Relaxed point defects in PtMgCdO4 (Imma)

Each is one defect in a periodic cell, named by the atoms that it adds and removes. Nearby atoms may have rearranged, and its site needn't be the most stable one. Unless it was free, the lattice is the bulk crystal's, which may come from another functional.

O in place of one Cd atom (Cd11Mg12O49Pt12, charge -1, atomic moments summing to 0.9 μB), loosely relaxed in r2SCAN:
84
Lattice="6.1005 0 8.84 6.1005 0 -8.84 3.0503 9.4683 4.42" pbc="T T T"
O 6.176 0.682 -5.907
O 7.831 4.72 -4.512
O 4.281 1.625 -4.359
O 7.895 1.569 -4.364
Pt 9.122 6.307 -4.428
Cd 6.044 4.698 -3.177
O 3.037 0.243 -2.389
O 9.159 0.224 -2.434
O 9.158 2.924 -2.427
O 9.155 6.529 -2.392
O 9.225 9.155 -2.411
Mg 4.578 1.598 -2.243
Mg 7.627 1.581 -2.2
Mg 7.562 7.789 -2.2
O 6.057 6.517 -2.051
O 6.094 0.248 -2.02
O 6.105 2.933 -2.018
Cd 9.092 4.695 -1.274
O 1.295 1.583 -0.134
O 4.771 1.591 -0.093
O 7.364 1.608 -0.064
O 10.916 1.56 -0.143
O 7.381 7.892 -0.109
O 10.912 7.879 -0.125
Pt 6.088 0.041 0.001
Pt 6.068 3.16 0.001
Pt 6.063 6.322 -0.018
Pt 12.198 6.299 0.002
O 10.881 4.738 0.056
O 4.754 4.771 0.083
O 7.359 4.75 0.095
Cd 9.16 7.948 1.237
Cd 2.996 1.567 1.312
Cd 10.29 1.711 2.017
O 12.046 3.326 1.955
O 6.032 3.428 2.02
O 6.034 6.114 1.999
O 12.154 6.089 2.028
Mg 13.618 4.649 2.232
Mg 4.51 4.747 2.179
Mg 7.572 4.755 2.2
Mg 10.607 4.769 2.187
O 3.006 3.386 2.374
O 9.052 3.415 2.423
O 2.963 6.074 2.402
O 9.094 6.137 2.37
Cd 6.185 1.613 3.066
Cd 6.129 7.902 3.13
Cd 12.192 7.911 3.138
O 4.322 4.759 4.288
O 7.812 4.8 4.32
O 10.403 4.759 4.301
Pt 3.058 0.005 4.387
Pt 9.137 0.019 4.422
Pt 3.043 3.134 4.393
Pt 9.093 3.193 4.441
Pt 9.13 6.349 4.402
O 4.361 1.574 4.462
O 7.826 1.585 4.541
O 4.347 7.867 4.509
O 7.833 7.905 4.524
O 10.44 7.922 4.499
O 13.943 7.906 4.536
Cd 6.052 4.705 5.659
O 9.174 6.564 6.421
O 9.144 9.255 6.444
O 9.147 2.95 6.467
Mg 4.569 1.579 6.593
Mg 7.633 1.594 6.621
Mg 4.666 7.761 6.622
Mg 7.649 7.895 6.627
Mg 10.695 7.957 6.593
O 6.1 0.199 6.819
O 6.105 2.904 6.75
O 6.164 6.482 6.819
O 6.085 9.199 6.781
O 12.281 9.289 6.815
Cd 9.112 4.771 7.549
O 7.407 7.859 8.733
O 10.882 7.903 8.712
Pt 6.117 0.002 8.815
Pt 6.083 3.16 8.793
O 7.38 4.725 8.956
Cd 9.151 7.855 10.095

O in place of one Pt atom (Cd12Mg12O49Pt11, charge -2, atomic moments summing to 1.8 μB), loosely relaxed in r2SCAN:
84
Lattice="6.1005 0 8.84 6.1005 0 -8.84 3.0503 9.4683 4.42" pbc="T T T"
O 6.011 0.135 -7.931
Cd 6.089 1.739 -5.697
O 7.761 4.724 -4.57
Pt 9.065 3.151 -4.483
Pt 9.122 6.265 -4.402
O 4.411 1.561 -4.315
O 7.777 1.558 -4.342
Cd 6.115 4.722 -3.122
O 9.089 2.926 -2.48
O 3.072 0.219 -2.4
O 9.125 0.23 -2.436
O 9.143 6.468 -2.366
Mg 4.577 1.57 -2.18
Mg 7.619 1.568 -2.2
Mg 7.578 7.749 -2.222
O 9.167 9.194 -2.207
O 6.1 0.216 -2.002
O 6.1 2.922 -1.98
O 6.046 6.486 -1.957
Cd 9.159 4.633 -1.246
O 10.719 1.925 -0.289
O 1.373 1.822 -0.248
O 4.795 1.553 -0.068
O 7.408 1.558 -0.067
O 7.417 7.839 -0.082
O 10.874 7.882 -0.14
Pt 6.15 9.446 0.002
Pt 12.159 9.467 -0.038
Pt 6.098 3.116 0.053
O 4.801 4.703 0.137
O 7.396 4.689 0.138
O 10.875 4.814 0.089
Pt 6.101 6.281 0.051
Cd 9.257 1.548 1.238
Cd 2.927 1.568 1.199
Cd 9.179 7.888 1.29
O 12.184 3.426 1.947
O 12.183 6.133 2.006
O 6.103 3.303 2.087
O 6.114 6.042 2.071
Mg 4.569 4.687 2.221
Mg 7.634 4.683 2.229
Mg 10.677 4.771 2.174
O 2.996 3.382 2.338
O 9.202 3.371 2.375
O 3.049 6.093 2.408
O 9.14 6.086 2.399
Cd 6.04 7.892 3.152
Cd 12.269 7.934 3.153
Cd 6.113 1.49 3.343
O 4.317 4.669 4.282
O 7.912 4.718 4.317
O 10.507 4.782 4.3
O 4.227 1.614 4.428
Pt 9.236 3.167 4.396
Pt 9.175 6.32 4.42
Pt 9.156 9.465 4.446
O 7.994 1.611 4.457
O 7.856 7.886 4.521
O 10.463 7.9 4.526
O 4.471 7.575 4.589
O 13.788 7.58 4.621
Cd 6.083 4.805 5.592
O 6.101 0.505 5.991
O 9.204 2.937 6.406
O 9.172 6.538 6.444
O 9.171 9.247 6.466
Mg 4.6 1.605 6.552
Mg 7.594 1.599 6.585
Mg 4.631 7.771 6.574
Mg 7.647 7.908 6.644
O 6.103 3.042 6.748
Mg 10.683 7.891 6.665
O 6.172 6.527 6.818
O 6.062 9.236 6.775
O 12.264 9.214 6.812
Cd 9.145 4.715 7.562
O 7.394 7.923 8.746
Pt 6.088 3.229 8.757
Pt 6.11 6.345 8.831
O 10.937 7.878 8.795
O 7.437 4.805 8.934
Cd 9.142 7.965 10.327
Mg 7.608 4.769 11.01

O in place of one Pt atom (Cd12Mg12O49Pt11, charge -4), loosely relaxed in r2SCAN:
84
Lattice="6.1005 0 8.84 6.1005 0 -8.84 3.0503 9.4683 4.42" pbc="T T T"
Cd 6.095 1.498 -6.02
O 7.764 4.721 -4.563
Pt 9.069 3.157 -4.508
O 7.79 1.583 -4.427
O 4.415 1.558 -4.348
Pt 9.159 6.237 -4.341
O 7.617 7.46 -4.064
Cd 6.141 4.747 -3.107
O 9.138 0.288 -2.488
O 9.073 2.94 -2.521
O 3.065 0.233 -2.345
Mg 7.615 1.583 -2.252
O 9.156 6.367 -2.318
Mg 4.594 1.561 -2.207
Mg 10.656 7.854 -2.18
Mg 7.66 7.824 -2.061
O 6.122 0.205 -2.012
O 6.102 2.925 -1.985
O 6.054 6.501 -1.916
O 9.153 8.953 -1.593
Cd 9.236 4.549 -1.17
O 1.348 1.799 -0.253
O 10.616 2.153 -0.347
O 4.814 1.546 -0.079
O 7.434 1.546 -0.074
O 7.315 7.802 0.031
O 11.016 7.859 -0.048
Pt 6.119 3.104 0.051
O 4.789 4.654 0.146
O 7.396 4.692 0.14
O 10.949 4.877 0.133
Pt 6.055 6.263 0.09
Pt 6.122 9.451 0.052
Cd 9.189 7.943 1.133
Cd 9.391 1.422 1.202
Cd 2.898 1.565 1.173
O 12.219 3.403 1.976
O 6.13 3.293 2.084
O 6.122 6.025 2.104
O 12.261 6.123 2.063
Mg 4.592 4.682 2.229
Mg 7.669 4.682 2.216
Mg 1.553 4.759 2.201
Mg 10.713 4.762 2.191
O 9.226 3.348 2.347
O 3.037 3.388 2.315
O 3.086 6.115 2.442
O 9.182 6.127 2.367
Cd 12.117 7.976 3.076
Cd 5.993 7.888 3.198
Cd 6.143 1.48 3.347
O 4.356 4.668 4.281
O 7.923 4.732 4.292
O 10.527 4.793 4.295
O 13.773 8.89 4.297
Pt 3.051 0.035 4.36
O 4.248 1.655 4.394
Pt 9.263 3.163 4.375
Pt 9.185 6.327 4.401
Pt 9.168 9.46 4.438
O 8.007 1.638 4.468
O 7.864 7.884 4.513
O 10.469 7.896 4.55
O 4.512 7.574 4.686
Cd 6.096 4.891 5.597
O 6.117 0.572 5.907
O 9.231 2.942 6.39
O 9.169 6.526 6.431
O 9.179 9.241 6.458
Mg 7.605 1.639 6.602
Mg 4.607 1.651 6.553
Mg 7.651 7.92 6.64
O 6.136 3.11 6.744
Mg 10.681 7.88 6.698
O 6.115 9.248 6.756
O 6.181 6.569 6.88
O 12.203 9.205 6.89
Cd 9.17 4.704 7.555
Pt 6.117 3.273 8.76
O 7.479 7.963 8.765
Pt 6.219 6.364 8.881
O 10.89 7.866 8.857
O 7.532 4.786 8.978
Cd 9.122 8.028 10.452

O in place of one Pt atom (Cd12Mg12O49Pt11, charge -6), loosely relaxed in r2SCAN:
84
Lattice="6.1005 0 8.84 6.1005 0 -8.84 3.0503 9.4683 4.42" pbc="T T T"
O 6.463 0.216 -7.241
Cd 6.053 1.813 -5.688
O 7.757 4.7 -4.6
Pt 9.06 3.136 -4.481
O 4.356 1.421 -4.357
Pt 9.14 6.228 -4.413
O 7.767 1.562 -4.29
Cd 6.037 4.775 -3.183
O 3.003 0.205 -2.452
O 9.059 2.945 -2.48
O 9.123 6.451 -2.397
O 9.107 0.24 -2.31
Mg 7.612 7.826 -2.252
Mg 10.625 7.943 -2.276
Mg 4.537 1.561 -2.194
Mg 7.596 1.579 -2.172
O 6.035 0.242 -1.995
O 6.083 2.947 -1.99
O 6.031 6.509 -1.985
O 9.049 9.007 -1.496
Cd 9.218 4.648 -1.25
O 10.725 2.031 -0.36
O 7.455 1.588 -0.086
O 4.752 1.671 -0.056
Pt 6.012 0.081 0.048
Pt 6.115 3.143 0.024
Pt 6.053 6.265 0.026
O 7.323 7.811 -0.033
O 10.921 7.863 0.004
O 4.768 4.679 0.096
O 7.421 4.727 0.101
O 10.911 4.839 0.084
Pt 12.16 9.467 0.076
Cd 9.387 1.447 1.149
Cd 2.743 1.418 1.184
Cd 9.126 7.892 1.295
O 12.293 3.411 1.793
O 6.125 6.02 2.036
O 12.259 6.109 2.037
O 6.136 3.343 2.062
Mg 4.581 4.653 2.2
Mg 7.702 4.679 2.191
Mg 10.751 4.696 2.172
O 3.038 3.306 2.328
O 9.209 3.293 2.263
O 9.232 6.032 2.34
O 3.091 6.037 2.378
Cd 6.06 7.873 3.142
Cd 12.202 7.889 3.249
Cd 6.029 1.553 3.28
O 10.982 4.035 4.055
O 8.002 4.645 4.246
Pt 9.276 3.05 4.286
O 4.344 4.632 4.262
O 7.877 1.584 4.415
Pt 9.178 6.303 4.381
O 4.233 1.611 4.494
O 10.345 7.973 4.517
O 4.573 7.449 4.608
O 13.828 7.634 4.603
O 7.423 8.476 4.679
Cd 6.164 4.963 5.506
O 6.066 0.481 6.111
O 9.23 2.919 6.294
O 9.077 6.564 6.425
Mg 7.571 1.64 6.494
O 9.143 9.286 6.484
Mg 4.588 1.643 6.566
O 6.096 3.128 6.604
Mg 10.609 7.877 6.615
Mg 7.587 7.956 6.613
O 12.177 9.177 6.774
O 6.088 6.601 6.864
O 6.091 9.274 6.944
Cd 9.152 4.688 7.452
O 7.63 1.999 8.417
Pt 6.147 3.285 8.643
O 10.834 7.819 8.764
O 7.421 7.944 8.81
Pt 12.154 9.407 8.812
O 7.509 4.84 8.879
Pt 6.149 6.367 8.865
Cd 9.134 7.951 10.407
Mg 7.661 4.726 10.977

O in place of one Pt atom (Cd12Mg12O49Pt11, charge -1, atomic moments summing to 2.7 μB), loosely relaxed in r2SCAN:
84
Lattice="6.1005 0 8.84 6.1005 0 -8.84 3.0503 9.4683 4.42" pbc="T T T"
O 6.103 0.062 -8.074
Cd 6.094 1.711 -5.678
Pt 9.088 3.154 -4.457
O 7.784 4.723 -4.544
Pt 9.13 6.27 -4.392
O 4.389 1.566 -4.329
O 7.8 1.562 -4.334
Cd 6.092 4.717 -3.127
O 9.104 2.926 -2.452
O 3.069 0.229 -2.409
O 9.128 0.231 -2.42
O 9.143 6.5 -2.358
O 9.146 9.231 -2.32
Mg 4.577 1.575 -2.193
Mg 7.617 1.57 -2.199
Mg 7.565 7.765 -2.226
O 6.098 0.221 -2.008
O 6.099 2.923 -1.993
O 6.044 6.492 -1.979
Cd 9.142 4.666 -1.261
O 1.432 1.921 -0.227
O 10.763 1.926 -0.226
O 4.796 1.56 -0.078
O 7.401 1.565 -0.076
O 7.408 7.855 -0.095
O 10.881 7.881 -0.122
Pt 6.095 3.13 0.035
Pt 6.095 6.287 0.03
Pt 6.132 9.455 -0.007
Pt 12.169 9.464 -0.02
O 4.795 4.713 0.126
O 7.392 4.702 0.12
O 10.889 4.774 0.08
Cd 2.995 1.563 1.255
Cd 9.206 1.554 1.264
Cd 9.16 7.891 1.293
O 12.195 3.404 1.962
O 12.188 6.114 2.01
O 6.099 3.332 2.064
O 6.108 6.06 2.051
Mg 4.573 4.701 2.221
Mg 7.629 4.704 2.215
Mg 10.675 4.76 2.179
O 3.011 3.38 2.364
O 9.184 3.379 2.369
O 3.049 6.081 2.421
O 9.144 6.085 2.391
Cd 6.054 7.903 3.133
Cd 12.251 7.921 3.141
Cd 6.102 1.525 3.267
O 4.322 4.681 4.306
O 7.895 4.723 4.306
O 10.486 4.767 4.296
Pt 9.208 3.164 4.388
Pt 9.166 6.319 4.412
Pt 9.151 9.464 4.436
O 4.256 1.604 4.452
O 7.95 1.605 4.458
O 7.852 7.888 4.514
O 10.458 7.898 4.518
O 4.479 7.55 4.592
O 13.823 7.589 4.6
Cd 6.101 4.795 5.611
O 6.102 0.453 6.227
O 9.194 2.942 6.398
O 9.16 6.534 6.435
O 9.158 9.243 6.457
Mg 4.59 1.604 6.574
Mg 7.61 1.607 6.578
Mg 4.629 7.778 6.597
Mg 7.642 7.897 6.641
Mg 10.668 7.885 6.654
O 6.099 3.03 6.769
O 6.16 6.522 6.826
O 6.06 9.225 6.792
O 12.244 9.213 6.804
Cd 9.153 4.72 7.552
Pt 6.1 3.203 8.773
Pt 6.103 6.325 8.833
O 7.387 7.905 8.755
O 10.923 7.88 8.779
O 7.419 4.782 8.93
Cd 9.144 7.938 10.29
Mg 7.613 4.756 11.028

O in place of one Pt atom (Cd12Mg12O49Pt11, charge -3, atomic moments summing to 0.9 μB), loosely relaxed in r2SCAN:
84
Lattice="6.1005 0 8.84 6.1005 0 -8.84 3.0503 9.4683 4.42" pbc="T T T"
Cd 6.096 1.515 -5.968
Pt 9.062 3.154 -4.474
O 7.772 4.74 -4.542
O 7.777 1.587 -4.389
Pt 9.187 6.234 -4.352
O 4.422 1.576 -4.344
O 7.775 7.577 -4.14
Cd 6.127 4.746 -3.097
O 9.122 0.297 -2.465
O 9.096 2.938 -2.466
O 3.067 0.236 -2.373
O 9.145 6.4 -2.337
Mg 4.591 1.571 -2.199
Mg 7.605 1.601 -2.231
Mg 10.662 7.858 -2.185
Mg 7.662 7.841 -2.051
O 6.12 0.214 -1.992
O 6.096 2.936 -1.969
O 6.076 6.525 -1.939
O 9.157 8.978 -1.688
Cd 9.193 4.612 -1.186
O 1.411 1.834 -0.26
O 10.75 1.951 -0.267
O 4.805 1.553 -0.065
O 7.423 1.557 -0.061
O 7.325 7.814 0.017
O 10.983 7.848 -0.032
Pt 6.134 9.467 0.028
Pt 6.109 3.113 0.065
O 7.392 4.698 0.15
O 10.932 4.809 0.127
Pt 6.06 6.277 0.079
O 4.788 4.667 0.152
Cd 9.294 1.528 1.25
Cd 2.921 1.555 1.219
Cd 9.159 7.948 1.167
O 12.225 3.396 1.982
O 6.131 3.291 2.101
O 6.115 6.035 2.09
O 12.253 6.101 2.062
Mg 4.597 4.673 2.238
Mg 7.658 4.702 2.23
Mg 1.553 4.752 2.208
Mg 10.713 4.764 2.2
O 3.028 3.381 2.353
O 9.223 3.393 2.358
O 3.099 6.101 2.442
O 9.187 6.14 2.389
Cd 11.961 7.955 3.001
Cd 6.02 7.897 3.175
Cd 6.125 1.468 3.389
O 13.948 8.704 3.817
O 4.351 4.661 4.304
O 7.922 4.744 4.308
O 10.525 4.811 4.31
Pt 3.027 0.028 4.38
O 4.22 1.645 4.413
O 8.023 1.651 4.446
Pt 9.267 3.178 4.383
Pt 9.18 6.338 4.422
O 7.856 7.893 4.531
Pt 9.157 9.467 4.457
O 10.465 7.907 4.577
O 4.543 7.547 4.67
Cd 6.109 4.86 5.625
O 6.122 0.58 5.841
O 9.224 2.949 6.389
O 9.166 6.529 6.452
O 9.168 9.246 6.475
Mg 4.611 1.631 6.557
Mg 7.611 1.633 6.573
Mg 7.644 7.911 6.661
Mg 10.679 7.892 6.71
O 6.118 3.072 6.764
O 6.107 9.237 6.784
O 12.221 9.222 6.845
O 6.159 6.556 6.883
Cd 9.165 4.703 7.57
Pt 6.125 3.214 8.774
O 7.436 7.939 8.787
O 10.903 7.882 8.842
Pt 6.182 6.338 8.878
O 7.483 4.762 8.962
Cd 9.113 8.025 10.44

Mg in place of one O atom (Cd12Mg13O47Pt12, charge +2), loosely relaxed in r2SCAN:
84
Lattice="6.1005 0 8.84 6.1005 0 -8.84 3.0503 9.4683 4.42" pbc="T T T"
Cd 6.085 1.576 -5.719
O 7.824 4.755 -4.544
Pt 9.121 6.332 -4.458
Pt 9.134 0.008 -4.379
Pt 9.122 3.162 -4.419
O 4.322 1.555 -4.339
O 7.826 1.578 -4.318
Cd 6.054 4.626 -3.173
O 2.949 0.097 -2.46
O 9.202 6.532 -2.455
O 9.095 2.894 -2.397
O 9.189 9.242 -2.44
O 9.182 0.029 -2.32
Mg 7.642 7.868 -2.35
Mg 4.54 1.529 -2.214
Mg 7.602 1.495 -2.203
Mg 10.638 1.633 -2.192
O 6.157 6.468 -2.122
O 6.049 0.135 -1.999
O 6.074 2.849 -2.031
Cd 9.134 4.733 -1.31
O 7.386 7.855 -0.263
O 4.784 1.526 -0.08
O 7.357 1.543 -0.121
O 1.285 1.61 -0.088
O 10.906 1.594 -0.089
Pt 6.113 6.269 -0.119
Pt 6.07 3.119 -0.017
Pt 12.176 3.191 0.029
O 10.85 7.936 -0.048
O 4.792 4.718 0.053
O 7.381 4.693 0.085
O 10.85 4.756 0.156
Pt 12.148 6.373 0.204
Cd 9.101 1.542 1.208
Cd 8.953 7.897 1.164
Cd 3.041 1.559 1.305
Cd 4.162 7.869 1.693
O 6.042 3.383 2.007
O 5.989 6.17 1.957
O 12.146 3.461 2.069
Mg 10.478 4.539 2.163
Mg 1.544 4.669 2.209
Mg 4.543 4.707 2.177
Mg 7.538 4.719 2.215
O 2.805 6.294 2.343
O 8.996 3.307 2.399
O 3.04 3.398 2.394
O 9.134 6.104 2.417
Cd 11.364 7.293 2.647
Cd 6.06 1.578 3.138
Cd 6.381 7.877 3.275
O 7.8 4.701 4.35
O 10.396 4.688 4.285
O 4.314 4.751 4.293
O 13.93 7.918 4.332
Pt 9.093 3.108 4.421
O 4.351 7.899 4.406
O 7.831 1.518 4.502
O 4.32 1.589 4.548
Pt 9.115 6.257 4.485
O 10.428 7.833 4.503
Pt 9.144 9.433 4.459
O 7.885 7.854 4.699
Cd 6.032 4.774 5.75
O 9.131 2.878 6.445
O 9.185 6.478 6.48
Mg 10.721 7.846 6.541
O 9.202 9.223 6.471
Mg 7.586 1.584 6.619
Mg 4.627 7.874 6.631
O 12.248 9.221 6.733
O 6.012 0.133 6.768
Mg 7.684 7.862 6.815
O 6.08 2.932 6.851
O 6.146 6.536 6.903
O 6.138 9.243 6.872
Cd 9.057 4.677 7.598
O 10.949 7.853 8.548
Pt 12.209 9.442 8.731
Pt 6.102 0.021 8.827
O 7.348 4.779 9.041
O 7.399 7.92 8.981
Mg 7.681 8.14 11.037

Mg in place of one O atom (Cd12Mg13O47Pt12, charge +4), loosely relaxed in r2SCAN:
84
Lattice="6.1005 0 8.84 6.1005 0 -8.84 3.0503 9.4683 4.42" pbc="T T T"
Cd 6.093 1.597 -5.692
O 7.848 4.729 -4.548
Pt 9.16 0.002 -4.39
O 4.312 1.54 -4.353
Pt 9.096 6.332 -4.446
O 7.877 1.58 -4.331
Cd 6.074 4.606 -3.189
O 3.026 0.045 -2.466
O 9.185 6.523 -2.45
O 9.146 2.896 -2.399
Mg 7.586 7.868 -2.394
O 9.118 9.271 -2.421
O 9.242 0.043 -2.342
Mg 4.567 1.51 -2.226
Mg 7.629 1.563 -2.213
O 6.108 6.444 -2.137
Mg 10.625 7.937 -2.148
O 6.171 0.078 -2.012
O 6.081 2.837 -2.035
Cd 9.109 4.728 -1.304
O 7.35 7.843 -0.37
O 4.807 1.511 -0.104
O 7.371 1.529 -0.131
O 1.294 1.595 -0.066
O 10.923 1.613 -0.096
Pt 6.093 6.265 -0.139
Pt 12.189 0.027 0.006
Pt 6.089 3.106 -0.017
Pt 12.205 3.183 0.034
O 10.874 7.905 0.036
O 4.805 4.702 0.085
O 7.38 4.7 0.084
O 10.894 4.752 0.143
Pt 12.184 6.308 0.051
Cd 9.11 1.557 1.207
Cd 3.086 1.549 1.296
Cd 8.473 7.866 1.339
Cd 4.127 7.828 1.638
O 6.095 3.368 2.003
O 6.041 6.199 1.962
O 12.189 3.493 2.063
Mg 10.497 4.508 2.204
Mg 1.641 4.597 2.211
Mg 4.63 4.679 2.197
Mg 7.567 4.703 2.21
O 9.011 3.312 2.41
O 3.127 3.38 2.396
O 9.28 6.141 2.417
O 2.69 6.338 2.357
Cd 10.979 7.808 2.436
Cd 6.108 1.576 3.14
Cd 6.221 7.881 3.412
O 10.402 4.678 4.303
O 4.331 4.785 4.306
Pt 9.1 3.099 4.434
Pt 3.068 3.16 4.423
O 7.81 4.708 4.352
O 13.905 7.924 4.351
O 7.84 1.51 4.529
O 4.352 1.574 4.536
Pt 9.133 6.252 4.482
O 10.439 7.811 4.526
O 4.309 7.901 4.5
Pt 9.153 9.423 4.464
O 7.885 7.842 4.673
Cd 6.056 4.737 5.737
O 9.15 2.848 6.448
O 9.116 6.461 6.472
Mg 10.693 7.833 6.536
O 9.183 9.228 6.463
Mg 7.628 1.541 6.634
Mg 4.598 1.643 6.633
O 12.19 9.229 6.711
O 6.04 0.112 6.785
Mg 7.691 7.907 6.79
O 6.131 2.927 6.863
O 6.095 6.576 6.925
O 6.107 9.231 6.876
Cd 9.145 4.644 7.578
O 10.927 7.842 8.516
Pt 12.19 9.426 8.706
O 7.371 4.773 9.009
O 7.398 7.885 8.978
Mg 7.685 8.145 11.113

Mg in place of one O atom (Cd12Mg13O47Pt12, charge -2), loosely relaxed in r2SCAN:
84
Lattice="6.1005 0 8.84 6.1005 0 -8.84 3.0503 9.4683 4.42" pbc="T T T"
Pt 6.115 0.019 -8.751
Mg 7.585 4.689 -6.533
Mg 7.419 1.579 -6.046
Cd 4.894 1.577 -5.397
O 7.91 4.677 -4.45
Pt 9.145 6.313 -4.359
O 6.687 1.574 -4.239
Cd 6.039 4.692 -3.259
O 9.224 0.259 -2.363
Mg 7.59 1.578 -2.404
O 9.224 2.898 -2.363
O 3.151 0.228 -2.337
Mg 4.695 1.578 -2.311
O 9.131 6.604 -2.326
O 9.16 9.455 -2.28
Mg 7.55 7.888 -2.186
O 6.061 6.486 -2.094
Mg 10.636 7.937 -2.113
O 6.173 0.172 -2.002
O 6.173 2.985 -2.004
Cd 9.134 4.734 -1.283
O 4.92 1.578 -0.262
O 7.463 1.579 -0.193
Pt 6.002 6.233 -0.057
O 7.287 7.802 -0.12
Pt 6.158 0.005 -0.023
O 10.913 1.58 -0.024
Pt 6.157 3.152 -0.025
O 10.96 7.949 -0.031
O 1.341 1.579 0.056
Pt 12.217 3.141 0.089
O 4.763 4.617 0.093
O 7.43 4.729 0.125
O 10.889 4.697 0.15
Pt 12.194 6.314 0.06
Pt 6.1 9.449 0.05
Cd 3.398 1.578 1.088
Cd 9.054 1.579 1.248
Cd 9.09 7.935 1.159
O 5.974 6.071 1.943
O 6.045 3.344 2.027
O 12.212 3.17 2.14
O 12.181 6.023 2.093
Mg 4.527 4.689 2.246
Mg 10.601 4.738 2.233
Mg 7.556 4.783 2.229
O 9.111 6.14 2.324
O 2.914 3.187 2.422
O 9.073 3.392 2.41
O 3.001 6.023 2.474
Cd 6.083 7.822 3.127
Cd 12.184 7.892 3.138
Cd 6.277 1.578 3.193
O 7.499 5.178 4.192
O 10.339 4.823 4.3
O 4.383 4.837 4.36
Pt 9.053 6.392 4.361
Pt 3.146 0.112 4.47
Pt 3.146 3.045 4.47
Pt 9.148 3.178 4.471
O 10.48 7.896 4.545
O 7.813 8.008 4.513
O 4.492 1.579 4.578
O 7.895 1.579 4.626
O 4.346 7.909 4.594
O 13.939 7.93 4.57
Cd 6.126 4.767 5.768
O 9.024 6.552 6.362
O 9.096 9.28 6.448
O 9.252 2.928 6.503
Mg 10.606 7.841 6.649
Mg 4.646 1.579 6.708
Mg 7.72 1.579 6.697
Mg 7.578 7.936 6.665
O 12.122 9.234 6.829
O 5.966 9.438 6.842
O 6.171 0.207 6.904
O 6.172 2.951 6.904
O 6.052 6.602 6.894
Cd 9.135 4.802 7.547
O 10.548 7.445 8.612
O 7.434 7.788 8.779
O 7.397 4.719 9.013
Cd 9.178 7.859 10.189

Mg in place of one O atom (Cd12Mg13O47Pt12, charge -4), loosely relaxed in r2SCAN:
84
Lattice="6.1005 0 8.84 6.1005 0 -8.84 3.0503 9.4683 4.42" pbc="T T T"
Pt 6.098 0.062 -8.736
O 6.173 0.045 -6.67
Mg 7.644 4.731 -6.55
Mg 7.393 1.694 -5.687
O 7.95 4.797 -4.457
Pt 9.12 0.05 -4.387
Pt 9.161 3.139 -4.366
O 6.293 1.75 -4.081
Cd 6.07 4.624 -3.296
O 9.114 0.262 -2.365
Mg 4.718 1.593 -2.388
Mg 7.544 1.602 -2.434
O 3.132 0.207 -2.329
O 9.143 2.931 -2.349
O 9.167 6.652 -2.325
Mg 10.655 1.582 -2.178
Mg 7.56 7.868 -2.192
O 6.095 6.454 -2.137
Mg 10.698 7.935 -2.12
O 6.135 0.161 -1.994
O 6.137 3.008 -1.922
Cd 9.151 4.77 -1.298
O 4.866 1.568 -0.21
O 7.413 1.569 -0.197
Pt 6.042 6.214 -0.084
O 7.314 7.803 -0.135
O 1.34 1.59 -0.007
O 10.861 1.591 -0.023
Pt 6.131 3.14 0.031
O 10.969 7.849 -0.042
Pt 12.198 3.125 0.092
O 4.776 4.628 0.125
O 7.452 4.69 0.132
Pt 6.093 9.438 0.06
O 10.854 4.664 0.173
Cd 3.289 1.556 1.156
Cd 8.975 1.555 1.211
Cd 9.108 7.918 1.167
O 6.042 6.084 1.896
O 6.071 3.346 2.091
O 12.209 6.001 2.099
O 12.239 3.174 2.154
Mg 10.633 4.711 2.233
Mg 7.582 4.763 2.228
Mg 4.569 4.737 2.304
O 9.148 6.108 2.296
O 2.963 3.277 2.41
O 9.096 3.355 2.399
O 3.03 6.101 2.467
Cd 12.219 7.891 3.105
Cd 6.076 7.775 3.166
Cd 10.884 1.546 3.256
Cd 6.127 1.553 3.258
O 7.54 5.19 4.174
O 10.352 4.779 4.287
O 4.665 5.254 4.255
Pt 9.095 6.378 4.335
Pt 9.183 9.461 4.405
Pt 9.125 3.15 4.47
Pt 3.094 6.407 4.465
O 10.505 7.912 4.52
O 7.835 7.969 4.514
O 4.362 1.577 4.579
O 7.855 1.551 4.626
O 4.365 8.011 4.606
O 13.9 7.989 4.603
Cd 6.138 4.714 5.728
O 9.086 6.521 6.317
O 9.229 2.927 6.503
O 9.146 9.259 6.456
Mg 10.641 7.819 6.624
Mg 7.7 1.57 6.695
Mg 7.626 7.876 6.71
O 12.151 9.226 6.825
O 6.084 9.306 6.818
O 6.108 0.221 6.914
O 6.121 2.93 6.905
O 6.073 6.529 6.891
Cd 9.151 4.82 7.575
O 10.582 7.395 8.572
O 7.679 7.452 8.689
Pt 6.136 6.251 8.888
O 7.418 4.649 9.013
Cd 9.208 7.912 10.135
